Relaxed structures: Fm-3m Al(111) on Pmn21 Cu3PSe4(010)

14 cells of Al(111) on 2 of Cu3PSe4(010), with [2-31] along [100]; the film is strained by +2.6% and −1.4% in the plane and −0.2% along its normal. The learned potential PET-MAD placed the film on the substrate, for up to three pairs of terminations. DFT then relaxed up to 6 Å on each side of the interface, with the rest of the substrate held and the rest of the film rigid, and the same atoms of each slab alone.

The interface (Al84Cu48P16Se64), relaxed in r2SCAN+rVV10:
212
Lattice="0 7.6379 0 -12.713 0 0 0 0 51.84" pbc="T T F"
Se -7.018 2.011 6.788
Se -0.661 2.011 6.788
Se -7.027 5.642 6.795
Se -0.671 5.642 6.795
Cu -9.119 1.846 7.716
Cu -2.763 1.846 7.716
Se -10.398 3.816 7.688
Se -4.042 3.816 7.688
Cu -9.131 5.785 7.717
Cu -2.774 5.785 7.717
P -12.667 3.826 7.923
P -6.31 3.826 7.923
Cu -6.596 0.007 8.08
Cu -0.239 0.007 8.08
Se -10.415 -0.001 8.281
Se -4.058 -0.001 8.281
Cu -9.511 3.82 9.94
Cu -3.155 3.82 9.94
Se -7.106 3.821 10.06
Se -0.749 3.821 10.06
P -9.52 0.001 10.339
P -3.164 0.001 10.339
Se -7.252 -0.001 10.374
Se -0.895 -0.001 10.374
Cu -12.626 1.963 11.269
Cu -6.269 1.963 11.269
Cu -12.626 5.675 11.274
Cu -6.27 5.675 11.274
Se -10.257 1.857 11.362
Se -3.9 1.857 11.362
Se -10.257 5.781 11.362
Se -3.9 5.781 11.362
Se -7.079 1.962 13.52
Se -0.722 1.962 13.52
Se -7.079 5.676 13.52
Se -0.722 5.676 13.52
Cu -9.443 1.874 13.62
Cu -3.087 1.874 13.62
Cu -9.443 5.764 13.62
Cu -3.087 5.764 13.62
P -12.692 3.819 14.611
Se -10.425 3.819 14.565
P -6.335 3.819 14.611
Se -4.069 3.819 14.565
Cu -12.712 0 14.744
Cu -6.355 0 14.744
Se -10.313 0 14.803
Se -3.957 0 14.803
Se -7.135 3.819 16.718
Se -0.778 3.819 16.718
Cu -9.533 3.819 16.777
Cu -3.177 3.819 16.777
P -9.513 0 16.911
P -3.157 0 16.911
Se -7.247 0 16.956
Se -0.891 0 16.956
Cu -12.622 1.945 17.901
Cu -6.265 1.945 17.901
Cu -12.622 5.693 17.901
Cu -6.265 5.693 17.901
Se -10.257 1.857 18.001
Se -3.9 1.857 18.001
Se -10.257 5.781 18.001
Se -3.9 5.781 18.001
Se -7.079 1.962 20.159
Se -0.722 1.962 20.159
Se -7.079 5.676 20.159
Se -0.722 5.676 20.159
Cu -9.443 1.874 20.259
Cu -3.087 1.874 20.259
Cu -9.443 5.764 20.259
Cu -3.087 5.764 20.259
P -12.692 3.819 21.25
Se -10.425 3.819 21.204
P -6.335 3.819 21.25
Se -4.069 3.819 21.204
Cu -12.712 0 21.383
Se -10.313 0 21.442
Cu -6.355 0 21.383
Se -3.957 0 21.442
Cu -9.533 3.819 23.416
Se -7.135 3.819 23.357
Cu -3.177 3.819 23.416
Se -0.778 3.819 23.357
P -9.513 0 23.55
P -3.157 0 23.55
Se -7.247 0 23.595
Se -0.891 0 23.595
Cu -12.622 1.945 24.541
Cu -6.265 1.945 24.541
Cu -12.622 5.693 24.541
Cu -6.265 5.693 24.541
Se -10.257 1.857 24.64
Se -3.9 1.857 24.64
Se -10.257 5.781 24.64
Se -3.9 5.781 24.64
Se -7.03 2.025 26.787
Se -0.671 2.024 26.845
Se -7.006 5.657 26.79
Se -0.647 5.723 26.836
Cu -9.391 1.867 26.879
Cu -3.029 1.942 26.856
Cu -9.35 5.514 26.864
Cu -2.998 5.573 26.857
Se -10.279 7.493 27.807
Se -3.839 7.576 27.837
Cu -6.23 0.034 27.87
Se -4.064 3.779 27.942
Se -10.332 3.72 28.048
P -12.653 3.881 27.97
Cu -12.654 0.07 28.094
P -6.382 3.842 28.064
P -9.607 0.308 29.871
P -3.274 0.589 29.898
Se -7.313 0.008 30.029
Cu -3.178 4.547 29.987
Se -0.828 4.135 30.154
Se -0.953 0.264 30.27
Cu -9.566 3.987 30.254
Se -7.356 3.827 31.066
Se -10.351 6.102 31.179
Se -4.175 6.455 31.15
Cu -0.477 2.26 31.63
Cu -0.117 5.995 31.6
Se -10.672 2.256 31.795
Cu -6.703 6.098 31.773
Cu -7.165 1.569 31.853
Se -3.665 2.981 31.885
Al -2.177 1.843 33.549
Al -0.445 4.174 33.516
Al -8.629 5.798 33.517
Al -9.403 0.918 33.623
Al -7.739 3.177 33.603
Al -11.344 6.384 33.642
Al -1.317 6.82 33.645
Al -4.001 7.306 33.561
Al -6.762 0.134 33.714
Al -12.241 1.394 33.723
Al -5.168 2.315 33.67
Al -3.156 4.652 33.702
Al -10.434 3.738 33.763
Al -5.852 5.161 33.841
Al -11.005 0.326 35.943
Al -3.772 1.372 35.888
Al -9.235 2.48 35.92
Al -11.948 3.046 35.929
Al -1.956 3.537 35.884
Al -0.156 5.753 35.933
Al -1.049 0.829 35.979
Al -6.539 1.922 36.004
Al -4.641 4.059 35.986
Al -7.433 4.684 35.967
Al -10.135 5.278 35.989
Al -2.857 6.297 35.983
Al -5.558 6.83 35.998
Al -8.307 7.367 35.957
Al -2.591 0.268 38.255
Al -5.316 0.813 38.255
Al -8.04 1.359 38.255
Al -10.764 1.904 38.255
Al -0.775 2.45 38.255
Al -3.5 2.995 38.255
Al -6.224 3.541 38.255
Al -8.948 4.087 38.255
Al -11.672 4.632 38.255
Al -1.683 5.178 38.255
Al -4.408 5.723 38.255
Al -7.132 6.269 38.255
Al -9.856 6.814 38.255
Al -12.58 7.36 38.255
Al -6.829 0.268 40.546
Al -9.553 0.813 40.546
Al -12.277 1.359 40.546
Al -2.289 1.904 40.546
Al -5.013 2.45 40.546
Al -7.737 2.995 40.546
Al -10.461 3.541 40.546
Al -0.473 4.087 40.546
Al -3.197 4.632 40.546
Al -5.921 5.178 40.546
Al -8.645 5.723 40.546
Al -11.37 6.269 40.546
Al -1.381 6.814 40.546
Al -4.105 7.36 40.546
Al -11.084 0.241 42.832
Al -1.095 0.787 42.832
Al -3.819 1.333 42.832
Al -6.544 1.878 42.832
Al -9.268 2.424 42.832
Al -11.992 2.969 42.832
Al -2.003 3.515 42.832
Al -4.727 4.06 42.832
Al -7.452 4.606 42.832
Al -10.176 5.151 42.832
Al -0.187 5.697 42.832
Al -2.911 6.243 42.832
Al -5.636 6.788 42.832
Al -8.36 7.334 42.832
Al -2.614 0.222 45.143
Al -5.338 0.768 45.143
Al -8.063 1.313 45.143
Al -10.787 1.859 45.143
Al -0.798 2.405 45.143
Al -3.522 2.95 45.143
Al -6.247 3.496 45.143
Al -8.971 4.041 45.143
Al -11.695 4.587 45.143
Al -1.706 5.132 45.143
Al -4.43 5.678 45.143
Al -7.155 6.223 45.143
Al -9.879 6.769 45.143
Al -12.603 7.315 45.143

The strained slab of Fm-3m Al(111) alone (Al84), relaxed in r2SCAN+rVV10:
84
Lattice="0 7.6379 0 -12.713 0 0 0 0 25.6" pbc="T T F"
Al -6.775 0.317 7.059
Al -9.499 0.862 7.059
Al -12.223 1.408 7.059
Al -2.234 1.953 7.059
Al -4.958 2.499 7.059
Al -7.683 3.044 7.059
Al -10.407 3.59 7.059
Al -0.418 4.136 7.059
Al -3.142 4.681 7.059
Al -5.867 5.227 7.059
Al -8.591 5.772 7.059
Al -11.315 6.318 7.059
Al -1.326 6.863 7.059
Al -4.05 7.409 7.059
Al -11.022 0.306 9.369
Al -1.033 0.852 9.369
Al -3.757 1.397 9.369
Al -6.481 1.943 9.369
Al -9.206 2.488 9.369
Al -11.93 3.034 9.369
Al -1.941 3.579 9.369
Al -4.665 4.125 9.369
Al -7.389 4.671 9.369
Al -10.114 5.216 9.369
Al -0.125 5.762 9.369
Al -2.849 6.307 9.369
Al -5.573 6.853 9.369
Al -8.298 7.398 9.369
Al -2.565 0.284 11.654
Al -5.29 0.829 11.654
Al -8.014 1.375 11.654
Al -10.738 1.92 11.654
Al -0.749 2.466 11.654
Al -3.473 3.011 11.654
Al -6.198 3.557 11.654
Al -8.922 4.103 11.654
Al -11.646 4.648 11.654
Al -1.657 5.194 11.654
Al -4.381 5.739 11.654
Al -7.106 6.285 11.654
Al -9.83 6.83 11.654
Al -12.554 7.376 11.654
Al -6.803 0.284 13.945
Al -9.527 0.829 13.945
Al -12.251 1.375 13.945
Al -2.263 1.92 13.945
Al -4.987 2.466 13.945
Al -7.711 3.011 13.945
Al -10.435 3.557 13.945
Al -0.447 4.103 13.945
Al -3.171 4.648 13.945
Al -5.895 5.194 13.945
Al -8.619 5.739 13.945
Al -11.343 6.285 13.945
Al -1.355 6.83 13.945
Al -4.079 7.376 13.945
Al -11.058 0.257 16.23
Al -1.069 0.803 16.23
Al -3.793 1.348 16.23
Al -6.517 1.894 16.23
Al -9.242 2.44 16.23
Al -11.966 2.985 16.23
Al -1.977 3.531 16.23
Al -4.701 4.076 16.23
Al -7.426 4.622 16.23
Al -10.15 5.167 16.23
Al -0.161 5.713 16.23
Al -2.885 6.259 16.23
Al -5.609 6.804 16.23
Al -8.334 7.35 16.23
Al -2.588 0.238 18.541
Al -5.312 0.784 18.541
Al -8.037 1.329 18.541
Al -10.761 1.875 18.541
Al -0.772 2.421 18.541
Al -3.496 2.966 18.541
Al -6.22 3.512 18.541
Al -8.945 4.057 18.541
Al -11.669 4.603 18.541
Al -1.68 5.148 18.541
Al -4.404 5.694 18.541
Al -7.128 6.239 18.541
Al -9.853 6.785 18.541
Al -12.577 7.33 18.541
